Relaxed surfaces of Pd5Pb (P-3m1)

Miller indices refer to the conventional cell with roughly a = 5.7 Å, c = 6.9 Å. A slab's termination, or an adsorbate's site, needn't be the most stable one. Unless it was free, the lattice is the bulk crystal's, which may come from another functional.

A (0001) slab (4 Pb and 20 Pd atoms), relaxed in RPBE:
24
Lattice="5.7914 0 0 -2.8957 5.0155 0 0 0 26.212" pbc="T T F"
Pb 2.896 1.672 7.057
Pd 0 1.67 7.3
Pd -1.449 4.18 7.3
Pd 1.449 4.18 7.3
Pd 0 0 9.589
Pd 2.896 0.023 9.567
Pd 1.468 2.496 9.567
Pd 4.323 2.496 9.567
Pd 1.44 0.831 11.913
Pd 4.352 0.831 11.913
Pb 0 3.344 11.901
Pd 2.896 3.353 11.913
Pd 0 1.662 14.299
Pb 2.896 1.672 14.311
Pd -1.456 4.184 14.299
Pd 1.456 4.184 14.299
Pd 0 0 16.623
Pd -1.428 2.519 16.645
Pd 1.428 2.519 16.645
Pd 0 4.992 16.645
Pd 1.447 0.835 18.912
Pd 4.345 0.835 18.912
Pd 2.896 3.345 18.912
Pb 0 3.344 19.155

A (0001) slab with H added as an adsorbate (1 H, 12 Pb and 60 Pd atoms), relaxed in RPBE with the first 36 atoms held:
73
Lattice="0 10.031 0 -8.6871 5.0155 0 0 0 26.212" pbc="T T F"
Pb -2.896 1.672 5.807
Pb -5.791 6.687 5.807
Pb 0 6.687 5.807
Pd 0 1.67 6.05
Pd -7.241 4.18 6.05
Pd -4.342 4.18 6.05
Pd -1.449 4.18 6.05
Pd -2.896 6.686 6.05
Pd -7.238 9.196 6.05
Pd -4.345 9.196 6.05
Pd -1.447 9.196 6.05
Pd -5.791 11.701 6.05
Pd 0 0 8.339
Pd -4.323 2.496 8.317
Pd -1.468 2.496 8.317
Pd -5.791 5.039 8.317
Pd -2.896 5.016 8.339
Pd 0 5.039 8.317
Pd -7.219 7.512 8.317
Pd -4.364 7.512 8.317
Pd -1.428 7.512 8.317
Pd -5.791 10.031 8.339
Pd -2.896 10.054 8.317
Pd -7.26 12.527 8.317
Pd -1.44 0.831 10.663
Pb -5.791 3.344 10.651
Pb 0 3.344 10.651
Pd -2.896 3.353 10.663
Pd -7.248 5.847 10.663
Pd -4.335 5.847 10.663
Pd -1.456 5.847 10.663
Pd -5.791 8.369 10.663
Pb -2.896 8.359 10.651
Pd 0 8.369 10.663
Pd -7.231 10.862 10.663
Pd -4.352 10.862 10.663
Pd -1.456 4.184 13.049
Pd -1.44 9.2 13.049
Pd -5.791 11.694 13.049
Pb -2.896 1.672 13.052
Pd -7.248 4.186 13.055
Pd -4.335 4.186 13.055
Pd -8.686 6.677 13.055
Pb -5.791 6.687 13.059
Pd -2.897 6.677 13.055
Pb 0 6.687 13.052
Pd -7.229 9.199 13.055
Pd -4.354 9.199 13.055
Pd -1.432 2.522 15.392
Pd -8.683 5.018 15.383
Pd -5.791 4.993 15.399
Pd -2.9 5.018 15.383
Pd -0.004 4.995 15.392
Pd -7.258 7.534 15.399
Pd -4.324 7.534 15.399
Pd -1.463 7.537 15.392
Pd -5.791 10.026 15.383
Pd -2.891 10.011 15.392
Pd -7.22 12.545 15.392
Pd -4.363 12.545 15.392
Pd -1.445 0.84 17.663
Pd -2.901 3.344 17.663
Pd -7.25 5.845 17.698
Pd -4.333 5.845 17.698
Pd -1.451 5.856 17.663
Pd -5.791 8.372 17.698
Pd -7.242 10.862 17.663
Pd -4.341 10.862 17.663
Pd -8.682 13.375 17.663
Pb -0.021 3.356 17.887
Pb -2.875 8.371 17.887
Pb -5.791 13.351 17.887
H -5.791 6.687 18.386

A (0001) slab with H added as an adsorbate (1 H, 12 Pb and 60 Pd atoms), relaxed in RPBE with the first 36 atoms held:
73
Lattice="0 10.031 0 -8.6871 5.0155 0 0 0 26.212" pbc="T T F"
Pb -2.896 1.672 5.807
Pb -5.791 6.687 5.807
Pb 0 6.687 5.807
Pd 0 1.67 6.05
Pd -7.241 4.18 6.05
Pd -4.342 4.18 6.05
Pd -1.449 4.18 6.05
Pd -2.896 6.686 6.05
Pd -7.238 9.196 6.05
Pd -4.345 9.196 6.05
Pd -1.447 9.196 6.05
Pd -5.791 11.701 6.05
Pd 0 0 8.339
Pd -4.323 2.496 8.317
Pd -1.468 2.496 8.317
Pd -5.791 5.039 8.317
Pd -2.896 5.016 8.339
Pd 0 5.039 8.317
Pd -7.219 7.512 8.317
Pd -4.364 7.512 8.317
Pd -1.428 7.512 8.317
Pd -5.791 10.031 8.339
Pd -2.896 10.054 8.317
Pd -7.26 12.527 8.317
Pd -1.44 0.831 10.663
Pb -5.791 3.344 10.651
Pb 0 3.344 10.651
Pd -2.896 3.353 10.663
Pd -7.248 5.847 10.663
Pd -4.335 5.847 10.663
Pd -1.456 5.847 10.663
Pd -5.791 8.369 10.663
Pb -2.896 8.359 10.651
Pd 0 8.369 10.663
Pd -7.231 10.862 10.663
Pd -4.352 10.862 10.663
Pd -4.335 4.186 13.049
Pd -1.457 4.183 13.049
Pd -2.894 6.677 13.049
Pd -7.229 9.199 13.049
Pd -4.351 9.201 13.049
Pd -5.792 11.693 13.049
Pb -2.896 1.672 13.061
Pd 0 1.664 13.062
Pd -7.246 4.183 13.062
Pb -5.79 6.687 13.061
Pb 0.001 6.686 13.061
Pd -1.44 9.199 13.062
Pd 0.001 0 15.385
Pd -4.36 2.517 15.395
Pd -1.429 2.516 15.403
Pd -5.792 4.995 15.403
Pd -2.895 5.015 15.378
Pd 0.001 4.995 15.395
Pd -7.257 7.532 15.403
Pd -4.325 7.533 15.395
Pd -1.464 7.534 15.403
Pd -5.791 10.031 15.378
Pd -2.894 10.01 15.403
Pd -7.221 12.55 15.403
Pd -1.465 0.846 17.725
Pd -2.897 3.344 17.667
Pd -1.448 5.849 17.667
Pd -7.221 5.861 17.725
Pd -4.341 5.851 17.667
Pd 0 8.339 17.725
Pd -5.79 8.36 17.667
Pd -7.238 10.865 17.667
Pd -4.345 10.867 17.667
Pb -5.775 3.334 17.892
Pb 0.001 3.362 17.893
Pb -2.911 8.35 17.893
H -8.685 5.014 18.361

A (0001) slab with S added as an adsorbate (12 Pb, 60 Pd and 1 S atoms), relaxed in RPBE with the first 36 atoms held:
73
Lattice="0 10.031 0 -8.6871 5.0155 0 0 0 26.212" pbc="T T F"
Pb -2.896 1.672 5.807
Pb -5.791 6.687 5.807
Pb 0 6.687 5.807
Pd 0 1.67 6.05
Pd -7.241 4.18 6.05
Pd -4.342 4.18 6.05
Pd -1.449 4.18 6.05
Pd -2.896 6.686 6.05
Pd -7.238 9.196 6.05
Pd -4.345 9.196 6.05
Pd -1.447 9.196 6.05
Pd -5.791 11.701 6.05
Pd 0 0 8.339
Pd -4.323 2.496 8.317
Pd -1.468 2.496 8.317
Pd -5.791 5.039 8.317
Pd -2.896 5.016 8.339
Pd 0 5.039 8.317
Pd -7.219 7.512 8.317
Pd -4.364 7.512 8.317
Pd -1.428 7.512 8.317
Pd -5.791 10.031 8.339
Pd -2.896 10.054 8.317
Pd -7.26 12.527 8.317
Pd -1.44 0.831 10.663
Pb -5.791 3.344 10.651
Pb 0 3.344 10.651
Pd -2.896 3.353 10.663
Pd -7.248 5.847 10.663
Pd -4.335 5.847 10.663
Pd -1.456 5.847 10.663
Pd -5.791 8.369 10.663
Pb -2.896 8.359 10.651
Pd 0 8.369 10.663
Pd -7.231 10.862 10.663
Pd -4.352 10.862 10.663
Pb -2.896 1.672 13.045
Pb 0 6.687 13.045
Pd -7.249 4.188 13.062
Pd -4.334 4.188 13.062
Pd -1.459 4.186 13.054
Pd -8.685 6.675 13.062
Pb -5.791 6.687 13.066
Pd -2.898 6.675 13.062
Pd -7.227 9.199 13.062
Pd -4.356 9.199 13.062
Pd -1.437 9.201 13.054
Pd -5.791 11.69 13.054
Pd -1.442 2.528 15.388
Pd -8.665 5.028 15.406
Pd -5.791 4.992 15.41
Pd -2.917 5.028 15.406
Pd -0.015 5 15.388
Pd -7.259 7.535 15.41
Pd -4.323 7.535 15.41
Pd -1.454 7.544 15.388
Pd -5.791 10.006 15.406
Pd -2.881 10.015 15.388
Pd -7.218 12.534 15.388
Pd -4.365 12.534 15.388
Pd -1.435 0.865 17.661
Pd -2.927 3.34 17.661
Pd -7.278 5.829 17.711
Pd -4.305 5.829 17.711
Pd -1.46 5.881 17.661
Pd -5.791 8.404 17.711
Pd -7.259 10.841 17.661
Pd -4.324 10.841 17.661
Pd -8.655 13.371 17.661
Pb -0.08 3.39 17.88
Pb -2.816 8.405 17.88
Pb -5.791 13.282 17.88
S -5.791 6.687 19.261

A (0001) slab with S added as an adsorbate (12 Pb, 60 Pd and 1 S atoms), relaxed in RPBE with the first 36 atoms held:
73
Lattice="0 10.031 0 -8.6871 5.0155 0 0 0 26.212" pbc="T T F"
Pb -2.896 1.672 5.807
Pb -5.791 6.687 5.807
Pb 0 6.687 5.807
Pd 0 1.67 6.05
Pd -7.241 4.18 6.05
Pd -4.342 4.18 6.05
Pd -1.449 4.18 6.05
Pd -2.896 6.686 6.05
Pd -7.238 9.196 6.05
Pd -4.345 9.196 6.05
Pd -1.447 9.196 6.05
Pd -5.791 11.701 6.05
Pd 0 0 8.339
Pd -4.323 2.496 8.317
Pd -1.468 2.496 8.317
Pd -5.791 5.039 8.317
Pd -2.896 5.016 8.339
Pd 0 5.039 8.317
Pd -7.219 7.512 8.317
Pd -4.364 7.512 8.317
Pd -1.428 7.512 8.317
Pd -5.791 10.031 8.339
Pd -2.896 10.054 8.317
Pd -7.26 12.527 8.317
Pd -1.44 0.831 10.663
Pb -5.791 3.344 10.651
Pb 0 3.344 10.651
Pd -2.896 3.353 10.663
Pd -7.248 5.847 10.663
Pd -4.335 5.847 10.663
Pd -1.456 5.847 10.663
Pd -5.791 8.369 10.663
Pb -2.896 8.359 10.651
Pd 0 8.369 10.663
Pd -7.231 10.862 10.663
Pd -4.352 10.862 10.663
Pb -2.89 1.669 13.058
Pd 0 1.665 13.066
Pd -7.245 4.183 13.066
Pd -4.333 4.183 13.056
Pd -1.456 4.187 13.056
Pb -5.797 6.684 13.058
Pd -2.898 6.676 13.056
Pb 0 6.693 13.058
Pd -7.231 9.203 13.056
Pd -4.354 9.199 13.056
Pd -1.442 9.198 13.066
Pd -5.789 11.692 13.056
Pd 0 0 15.386
Pd -4.343 2.507 15.394
Pd -1.42 2.515 15.416
Pd -5.799 4.988 15.416
Pd -2.896 5.016 15.384
Pd 0 5.017 15.394
Pd -7.267 7.531 15.416
Pd -4.344 7.523 15.394
Pd -1.468 7.543 15.416
Pd -5.791 10.031 15.384
Pd -2.888 10.004 15.416
Pd -7.219 12.559 15.416
Pd -1.48 0.854 17.746
Pd -2.865 3.343 17.666
Pd -4.359 5.825 17.666
Pd -7.207 5.87 17.746
Pd -1.463 5.878 17.666
Pd 0 8.322 17.746
Pd -5.822 8.359 17.666
Pd -4.328 10.841 17.666
Pd -7.224 10.893 17.666
Pb -5.712 3.298 17.893
Pb 0 3.435 17.893
Pb -2.975 8.314 17.893
S 0 0 19.295
